Relaxed structures from a DFT study of EtOH adsorbed on AlN(0001), with NH2 on three in four of the top Al atoms and NH3 on the rest

They can include metastable forms and reference structures, such as a clean host or a free molecule. Learned potentials proposed many of the starting structures, and made any amorphous part.

A slab (Al48C2H42N60O), relaxed in r2SCAN+rVV10 with the first 57 atoms held:
153
Lattice="10.7517 0 0 -5.3759 9.3113 0 0 0 33" pbc="T T F"
H 1.787 0.009 5
H -0.886 1.552 5
H 1.786 3.095 5
H 7.163 3.113 5
H 4.49 4.656 5
H 1.787 6.216 5
H 7.163 6.199 5
H -0.885 7.759 5
H 1.787 9.303 5
N 7.169 0.002 6.022
N 4.48 1.552 6.023
N 9.854 1.552 6.022
N 1.793 3.106 6.022
N 7.169 3.103 6.022
N -0.896 4.656 6.023
N 4.478 4.656 6.022
N -3.583 6.209 6.023
N 1.793 6.206 6.022
N -0.897 7.76 6.023
N 4.48 7.759 6.023
N -3.583 9.31 6.023
Al 3.621 0.063 6.587
Al 0.896 1.552 6.617
Al 6.199 1.552 6.587
Al 3.62 3.041 6.587
Al -1.755 3.167 6.587
Al 0.823 4.656 6.587
Al 6.272 4.656 6.617
Al -1.755 6.144 6.587
Al 3.62 6.271 6.587
Al 0.896 7.76 6.617
Al 6.199 7.759 6.587
Al 3.621 9.248 6.587
N 3.584 0 8.482
N 8.96 0 8.482
N 0.896 1.552 8.482
N 6.272 1.552 8.482
N -1.792 3.104 8.482
N 3.584 3.104 8.482
N 0.896 4.656 8.482
N 6.272 4.656 8.482
N -1.792 6.207 8.482
N 3.584 6.207 8.482
N -4.48 7.759 8.482
N 0.896 7.759 8.482
Al 1.792 0 9.07
Al 7.168 0 9.07
Al -0.896 1.552 9.07
Al 4.48 1.552 9.07
Al 1.792 3.104 9.07
Al 7.168 3.104 9.07
Al -0.896 4.656 9.07
Al 4.48 4.656 9.07
Al -3.584 6.207 9.07
Al 1.792 6.207 9.07
Al -0.896 7.759 9.07
Al 4.48 7.759 9.07
N 1.791 0.007 10.946
N 7.162 6.203 10.946
N -0.89 7.758 10.946
N -0.892 1.548 10.951
N 4.481 1.554 10.958
N 1.787 3.103 10.95
N 7.168 3.108 10.951
N -0.895 4.654 10.958
N 4.483 4.652 10.951
N 1.794 6.213 10.951
N 4.478 7.759 10.958
N 1.788 9.31 10.952
Al 8.954 0.003 11.568
Al 0.895 1.554 11.583
Al 6.278 1.555 11.567
Al 3.576 3.108 11.566
Al 8.959 3.095 11.564
Al 0.904 4.661 11.565
Al 6.271 4.654 11.582
Al -1.797 6.212 11.551
Al 3.585 6.199 11.568
Al -4.474 7.763 11.553
Al 0.898 7.759 11.582
Al -1.793 9.305 11.553
N -1.784 3.093 13.447
N 0.903 4.675 13.448
N -1.803 6.211 13.427
N -4.47 7.769 13.428
N -1.79 9.299 13.43
N 0.896 1.556 13.462
N 6.275 1.563 13.452
N 3.565 3.101 13.451
N 6.271 4.654 13.461
N 3.597 6.194 13.453
N 0.894 7.759 13.462
N 3.572 9.308 13.452
Al 4.475 1.547 13.968
Al -0.898 4.661 13.958
Al 4.489 7.758 13.973
Al 1.799 0.006 14.064
Al 7.155 0.004 14.092
Al 9.858 1.539 14.089
Al 1.769 3.113 14.088
Al 7.179 3.113 14.089
Al 4.486 4.633 14.085
Al 1.807 6.225 14.089
Al 7.159 6.213 14.06
Al -0.899 7.747 14.059
N 7 0.047 15.934
N 1.877 0.098 15.927
N 9.886 1.388 15.932
N 4.424 1.499 15.901
N 1.587 3.176 15.929
N 7.299 3.219 15.933
N 4.543 4.448 15.929
N -0.942 4.726 15.884
N 7.054 6.242 15.922
N 1.969 6.35 15.921
N -0.883 7.7 15.94
N 4.586 7.762 15.904
H 1.042 0.589 16.241
H 5.212 0.926 16.226
H 3.523 1.066 16.187
H 4.52 2.46 16.247
H -1.84 4.328 16.192
H 7.092 5.278 16.247
H -0.881 5.707 16.188
H 5.416 7.199 16.183
H -0.038 8.221 16.19
H 4.703 8.737 16.208
H -0.165 4.179 16.265
H 2.675 5.762 16.344
H 3.713 7.378 16.279
H -1.637 8.276 16.305
H 7.165 0.902 16.442
H 9.055 1.096 16.424
H 7.949 2.628 16.428
H 1.771 4.053 16.396
H 3.688 4.21 16.411
H -2.902 6.686 16.367
H -3.557 8.515 16.4
H -0.359 2.079 16.47
H 1.888 2.416 16.523
H 6.446 3.328 16.465
H 5.072 5.094 16.499
H 1.946 8.562 16.471
H 1.21 6.433 16.583
H -0.518 6.967 17.693
H -2.603 5.52 18.425
O -0.047 6.588 18.464
H -1.432 4.359 19.071
C -1.959 5.293 19.277
C -0.967 6.415 19.532
H -1.501 7.353 19.735
H -2.601 5.142 20.148
H -0.364 6.19 20.415

A slab (Al48C2H42N60O), relaxed in r2SCAN+rVV10 with the first 57 atoms held:
153
Lattice="10.7517 0 0 -5.3759 9.3113 0 0 0 33" pbc="T T F"
H 1.787 0.009 5
H -0.886 1.552 5
H 1.786 3.095 5
H 7.163 3.113 5
H 4.49 4.656 5
H 1.787 6.216 5
H 7.163 6.199 5
H -0.885 7.759 5
H 1.787 9.303 5
N 7.169 0.002 6.022
N 4.48 1.552 6.023
N 9.854 1.552 6.022
N 1.793 3.106 6.022
N 7.169 3.103 6.022
N -0.896 4.656 6.023
N 4.478 4.656 6.022
N -3.583 6.209 6.023
N 1.793 6.206 6.022
N -0.897 7.76 6.023
N 4.48 7.759 6.023
N -3.583 9.31 6.023
Al 3.621 0.063 6.587
Al 0.896 1.552 6.617
Al 6.199 1.552 6.587
Al 3.62 3.041 6.587
Al -1.755 3.167 6.587
Al 0.823 4.656 6.587
Al 6.272 4.656 6.617
Al -1.755 6.144 6.587
Al 3.62 6.271 6.587
Al 0.896 7.76 6.617
Al 6.199 7.759 6.587
Al 3.621 9.248 6.587
N 3.584 0 8.482
N 8.96 0 8.482
N 0.896 1.552 8.482
N 6.272 1.552 8.482
N -1.792 3.104 8.482
N 3.584 3.104 8.482
N 0.896 4.656 8.482
N 6.272 4.656 8.482
N -1.792 6.207 8.482
N 3.584 6.207 8.482
N -4.48 7.759 8.482
N 0.896 7.759 8.482
Al 1.792 0 9.07
Al 7.168 0 9.07
Al -0.896 1.552 9.07
Al 4.48 1.552 9.07
Al 1.792 3.104 9.07
Al 7.168 3.104 9.07
Al -0.896 4.656 9.07
Al 4.48 4.656 9.07
Al -3.584 6.207 9.07
Al 1.792 6.207 9.07
Al -0.896 7.759 9.07
Al 4.48 7.759 9.07
N 1.791 0.006 10.946
N 7.162 6.203 10.946
N -0.89 7.757 10.946
N -0.893 1.549 10.952
N 4.481 1.554 10.958
N 1.786 3.103 10.951
N 7.169 3.109 10.951
N -0.895 4.655 10.958
N 4.483 4.652 10.95
N 1.793 6.212 10.951
N 4.478 7.758 10.958
N 1.788 9.309 10.951
Al 8.953 0.003 11.566
Al 0.896 1.553 11.581
Al 6.279 1.556 11.565
Al 3.575 3.108 11.566
Al 8.96 3.098 11.567
Al 0.902 4.661 11.568
Al 6.27 4.654 11.584
Al -1.798 6.211 11.554
Al 3.584 6.198 11.567
Al -4.474 7.761 11.553
Al 0.897 7.759 11.583
Al -1.792 9.304 11.552
N 6.278 1.564 13.447
N 3.564 3.1 13.449
N -1.805 6.213 13.43
N -4.471 7.767 13.428
N -1.789 9.3 13.428
N 3.573 9.308 13.449
N 0.897 1.55 13.46
N -1.783 3.096 13.452
N 0.9 4.674 13.453
N 6.268 4.654 13.463
N 3.596 6.193 13.451
N 0.897 7.759 13.462
Al 4.478 1.548 13.961
Al -0.9 4.665 13.974
Al 4.487 7.757 13.966
Al 1.804 0.003 14.055
Al 7.155 0.005 14.089
Al 9.858 1.538 14.085
Al 1.768 3.107 14.087
Al 7.178 3.113 14.09
Al 4.482 4.631 14.09
Al 1.808 6.224 14.086
Al 7.159 6.212 14.065
Al -0.897 7.75 14.067
N 1.834 0.042 15.936
N 7.01 0.059 15.931
N 9.908 1.388 15.931
N 4.44 1.463 15.887
N 1.574 3.191 15.921
N 7.289 3.215 15.933
N 4.52 4.445 15.93
N -0.951 4.751 15.905
N 7.037 6.234 15.926
N 1.944 6.363 15.929
N -0.862 7.64 15.926
N 4.551 7.742 15.9
H 0.954 0.51 16.174
H 5.233 0.883 16.195
H 3.559 1.014 16.172
H -1.854 4.367 16.211
H 7.03 5.265 16.242
H -0.877 5.754 16.179
H 5.378 7.179 16.187
H 3.671 7.343 16.245
H 4.65 8.711 16.224
H 4.516 2.401 16.287
H 1.742 4.109 16.312
H -0.182 4.189 16.281
H -0.043 8.147 16.258
H -3.659 8.413 16.302
H 7.186 0.92 16.426
H 9.075 1.133 16.441
H -0.318 2.092 16.436
H 7.951 2.645 16.437
H 3.676 4.157 16.406
H 2.587 5.749 16.41
H -2.916 6.634 16.405
H -1.637 8.086 16.404
H 6.433 3.313 16.464
H 5.031 5.083 16.524
H 1.123 6.497 16.505
H 1.964 8.579 16.468
H 1.927 2.513 16.586
H 2.335 0.747 17.635
O 2.481 1.357 18.389
H 0.43 1.079 18.535
H 0.92 3.498 18.814
C 1.28 1.402 19.152
C 1.055 2.811 19.652
H 1.352 0.707 19.999
H 1.916 3.146 20.232
H 0.17 2.862 20.29
